Relaxed structures: R3m BaTiO3(11-20) on I41/amd Mg2NF(001)

3 cells of BaTiO3(11-20) on 4 of Mg2NF(001), with [1-102] along [110]; the film is strained by +3.8% and −2.1% in the plane and +0.8% along its normal. The learned potential PET-MAD placed the film on the substrate, for up to three pairs of terminations. DFT then relaxed up to 6 Å on each side of the interface, with the rest of the substrate held and the rest of the film rigid, and the same atoms of each slab alone.

The interface (21 Ba, 32 F, 64 Mg, 32 N, 63 O and 21 Ti atoms), relaxed in r2SCAN+rVV10:
233
Lattice="4.1561 4.1561 0 -8.3123 8.3123 0 0 0 53.76" pbc="T T F"
Mg 2.074 2.078 7.123
Mg -2.082 6.234 7.123
Mg 2.074 6.234 7.123
Mg -2.082 10.39 7.123
F -0.002 2.078 7.185
F -4.158 6.234 7.185
F -0.002 6.234 7.185
F -4.158 10.39 7.185
N -2.082 4.156 7.454
N 2.074 4.156 7.454
N -6.238 8.312 7.454
N -2.082 8.312 7.454
Mg -0.003 4.154 7.712
Mg 4.153 4.154 7.712
Mg -4.159 8.31 7.712
Mg -0.003 8.31 7.712
Mg -2.08 4.155 9.55
Mg 2.076 4.155 9.55
Mg -6.236 8.312 9.55
Mg -2.08 8.312 9.55
N -0.002 4.156 9.927
N 4.155 4.156 9.927
N -4.158 8.312 9.927
N -0.002 8.312 9.927
F 2.077 2.076 9.983
F -2.08 6.233 9.983
F 2.077 6.233 9.983
F -2.079 10.389 9.983
Mg -0.002 2.077 10.316
Mg -4.158 6.234 10.316
Mg -0.002 6.234 10.316
Mg -4.158 10.39 10.316
Mg 0 0 12.058
Mg -4.156 4.156 12.058
Mg 0 4.156 12.058
Mg -4.156 8.312 12.058
N 0 2.078 12.426
F -2.078 4.156 12.426
F 2.078 4.156 12.426
N -4.156 6.234 12.426
N 0 6.234 12.426
F -6.234 8.312 12.426
F -2.078 8.312 12.426
N -4.156 10.39 12.426
Mg -2.078 2.078 12.795
Mg 2.078 2.078 12.795
Mg -6.234 6.234 12.795
Mg -2.078 6.234 12.795
Mg 0 2.078 14.554
Mg -4.156 6.234 14.554
Mg 0 6.234 14.554
Mg -4.156 10.39 14.554
F 0 0 14.923
N -2.078 2.078 14.923
N 2.078 2.078 14.923
F -4.156 4.156 14.923
F 0 4.156 14.923
N -6.234 6.234 14.923
N -2.078 6.234 14.923
F -4.156 8.312 14.923
Mg -2.078 4.156 15.292
Mg 2.078 4.156 15.292
Mg -6.234 8.312 15.292
Mg -2.078 8.312 15.292
Mg -2.078 2.078 17.051
Mg 2.078 2.078 17.051
Mg -6.234 6.234 17.051
Mg -2.078 6.234 17.051
F 0 2.078 17.42
N -2.078 4.156 17.42
N 2.078 4.156 17.42
F -4.156 6.234 17.42
F 0 6.234 17.42
N -6.234 8.312 17.42
N -2.078 8.312 17.42
F -4.156 10.39 17.42
Mg 0 0 17.788
Mg -4.156 4.156 17.788
Mg 0 4.156 17.788
Mg -4.156 8.312 17.788
Mg -2.078 4.156 19.548
Mg 2.078 4.156 19.548
Mg -6.234 8.312 19.548
Mg -2.078 8.312 19.548
N 0 0 19.916
F -2.078 2.078 19.916
F 2.078 2.078 19.916
N -4.156 4.156 19.916
N 0 4.156 19.916
F -6.234 6.234 19.916
F -2.078 6.234 19.916
N -4.156 8.312 19.916
Mg 0 2.078 20.285
Mg -4.156 6.234 20.285
Mg 0 6.234 20.285
Mg -4.156 10.39 20.285
Mg 0.016 4.14 22.046
Mg -4.142 4.144 22.072
Mg 4.13 4.169 22.069
Mg -4.183 8.321 22.063
N 0.004 2.083 22.408
F -2.084 4.159 22.402
N -4.159 6.237 22.391
N 0.011 6.207 22.419
F -6.247 8.31 22.425
N -4.196 10.401 22.417
F -2.08 8.309 22.587
Mg -6.257 6.285 22.736
F 2.076 4.14 22.792
Mg -2.072 6.183 22.759
Mg 2.008 2.017 22.909
Mg -2.018 2.131 22.875
Mg -4.169 6.239 24.536
Mg -0.013 6.218 24.587
Mg -4.141 10.398 24.573
F -4.161 4.173 24.667
F -4.151 8.297 24.736
Mg -2.06 8.331 24.806
N -2.093 10.358 24.84
N 2.03 6.244 24.947
N -2.086 6.283 24.911
Mg 2.095 4.171 24.967
F -8.288 8.308 25.018
Mg -0.018 2.074 25.14
N -6.175 10.374 25.082
F -0.022 4.188 25.333
Mg -2.193 4.173 25.359
Mg -6.172 8.212 25.369
O -0.032 2.056 27.223
O -2.698 4.578 27.227
O -5.456 7.767 27.236
Ba -3.019 7.191 28.129
Ba -5.816 10.144 28.156
Ba -0.256 4.493 28.331
Ti -6.337 6.76 28.421
O -1.067 9.255 28.367
O -3.842 11.985 28.381
Ti -0.83 1.191 28.515
Ti -3.617 3.889 28.556
O 1.655 6.386 28.555
O -0.785 6.807 29.729
O -3.53 9.522 29.708
O 2.057 4 29.781
O 0.012 2.004 29.885
O -2.776 4.761 29.88
O -5.567 7.495 29.871
Ti -4.355 8.726 31.14
Ti 1.205 3.171 31.198
O -0.338 4.43 31.191
Ti -1.602 5.963 31.197
O -3.125 7.166 31.205
O -5.892 9.946 31.216
Ba -2.348 2.401 31.296
Ba -5.149 5.189 31.256
Ba -7.886 7.942 31.255
O -3.474 9.59 32.544
O 2.072 4.055 32.589
O -0.706 6.833 32.568
O -0.017 1.972 32.712
O -2.784 4.742 32.709
O -5.568 7.498 32.712
Ti -0.907 1.109 34.075
Ti -3.678 3.88 34.075
Ba -0.275 4.5 34.075
O 1.734 6.474 34.075
Ti -6.449 6.651 34.075
Ba -3.045 7.27 34.075
O -1.037 9.245 34.075
Ba -5.816 10.041 34.075
O -3.808 12.015 34.075
O -0.025 1.97 35.46
O 2.056 4.046 35.542
O -2.796 4.741 35.46
O -0.715 6.817 35.542
O -5.567 7.511 35.46
O -3.485 9.587 35.542
Ba -2.353 2.422 36.926
Ti 1.171 3.187 36.925
O -0.344 4.396 36.925
Ba -5.123 5.192 36.926
Ti -1.6 5.958 36.925
O -3.115 7.167 36.925
Ba -7.894 7.963 36.926
Ti -4.37 8.729 36.925
O -5.886 9.937 36.925
O 2.053 4.048 38.311
O -0.718 6.819 38.311
O -3.488 9.589 38.311
O -0.022 1.968 38.392
O -2.793 4.739 38.392
O -5.563 7.509 38.392
Ti -0.907 1.109 39.776
Ti -3.678 3.88 39.776
Ba -0.275 4.5 39.776
O 1.734 6.474 39.776
Ti -6.449 6.651 39.776
Ba -3.045 7.27 39.776
O -1.037 9.245 39.776
Ba -5.816 10.041 39.776
O -3.808 12.015 39.776
O -0.025 1.97 41.161
O 2.056 4.046 41.243
O -2.796 4.741 41.161
O -0.715 6.817 41.243
O -5.567 7.511 41.161
O -3.485 9.587 41.243
Ba -2.357 2.413 42.601
Ti 1.182 3.193 42.649
O -0.35 4.409 42.644
Ba -5.128 5.184 42.601
Ti -1.589 5.963 42.649
O -3.121 7.179 42.644
Ba -7.899 7.955 42.601
Ti -4.36 8.734 42.649
O -5.892 9.95 42.644
O -0.001 1.991 43.997
O -2.771 4.762 43.997
O -5.542 7.533 43.997
O 2.019 4.016 44.067
O -0.751 6.787 44.067
O -3.522 9.557 44.067
Ti -0.769 1.231 45.447
Ti -3.54 4.002 45.447
Ti -6.311 6.772 45.447
Ba -0.256 4.514 45.533
O 1.672 6.437 45.531
Ba -3.027 7.285 45.533
O -1.099 9.208 45.531
Ba -5.798 10.056 45.533
O -3.87 11.979 45.531
O 0.123 2.122 46.63
O -2.647 4.893 46.63
O -5.418 7.664 46.63

The strained slab of R3m BaTiO3(11-20) alone (21 Ba, 63 O and 21 Ti atoms), relaxed in r2SCAN+rVV10:
105
Lattice="4.1561 4.1561 0 -8.3123 8.3123 0 0 0 33.6" pbc="T T F"
O 0.101 2.109 7.1
O -2.67 4.879 7.1
O -5.441 7.65 7.1
Ba -0.269 4.51 8.191
O 1.662 6.44 8.219
Ba -3.04 7.28 8.191
O -1.108 9.211 8.219
Ba -5.811 10.051 8.191
O -3.879 11.982 8.219
Ti -0.784 1.224 8.291
Ti -3.555 3.994 8.291
Ti -6.325 6.765 8.291
O 2.007 4.013 9.645
O -0.764 6.784 9.645
O -3.535 9.555 9.645
O -0.013 1.993 9.739
O -2.783 4.763 9.739
O -5.554 7.534 9.739
Ba -2.371 2.409 11.122
Ti 1.173 3.188 11.071
O -0.364 4.41 11.076
Ba -5.142 5.18 11.122
Ti -1.597 5.959 11.071
O -3.135 7.181 11.076
Ba -7.913 7.951 11.122
Ti -4.368 8.73 11.071
O -5.905 9.951 11.076
O 2.056 4.059 12.455
O -0.715 6.83 12.455
O -3.486 9.6 12.455
O -0.032 1.97 12.583
O -2.803 4.74 12.582
O -5.574 7.511 12.582
Ti -0.921 1.111 13.95
Ti -3.692 3.882 13.95
Ba -0.289 4.501 13.95
O 1.72 6.476 13.95
Ti -6.463 6.652 13.95
Ba -3.06 7.272 13.95
O -1.051 9.246 13.95
Ba -5.83 10.043 13.95
O -3.822 12.017 13.95
O -0.04 1.972 15.335
O -2.81 4.742 15.335
O -5.581 7.513 15.335
O 2.042 4.048 15.417
O -0.729 6.818 15.417
O -3.5 9.589 15.417
Ba -2.367 2.423 16.8
Ti 1.157 3.189 16.8
O -0.358 4.398 16.8
Ba -5.138 5.194 16.8
Ti -1.614 5.96 16.8
O -3.129 7.168 16.8
Ba -7.909 7.965 16.8
Ti -4.385 8.731 16.8
O -5.9 9.939 16.8
O 2.039 4.05 18.186
O -0.732 6.82 18.186
O -3.503 9.591 18.186
O -0.036 1.97 18.267
O -2.807 4.74 18.267
O -5.578 7.511 18.267
Ti -0.921 1.111 19.651
Ti -3.692 3.882 19.651
Ba -0.289 4.501 19.651
O 1.72 6.476 19.65
Ti -6.463 6.652 19.651
Ba -3.06 7.272 19.651
O -1.051 9.246 19.65
Ba -5.83 10.043 19.651
O -3.822 12.017 19.65
O -0.04 1.972 21.036
O -2.81 4.742 21.036
O -5.581 7.513 21.036
O 2.042 4.048 21.118
O -0.729 6.818 21.118
O -3.5 9.589 21.118
Ba -2.372 2.415 22.476
Ti 1.167 3.194 22.524
O -0.364 4.41 22.519
Ba -5.143 5.186 22.476
Ti -1.604 5.965 22.524
O -3.135 7.181 22.519
Ba -7.913 7.956 22.476
Ti -4.374 8.736 22.524
O -5.906 9.952 22.519
O -0.015 1.993 23.872
O 2.005 4.018 23.942
O -2.786 4.764 23.872
O -0.766 6.788 23.942
O -5.556 7.534 23.872
O -3.537 9.559 23.942
Ti -0.784 1.233 25.322
Ti -3.554 4.003 25.322
Ti -6.325 6.774 25.322
Ba -0.271 4.516 25.408
O 1.657 6.439 25.406
Ba -3.042 7.287 25.408
O -1.113 9.21 25.406
Ba -5.812 10.057 25.408
O -3.884 11.98 25.406
O 0.109 2.124 26.505
O -2.662 4.894 26.505
O -5.433 7.665 26.505
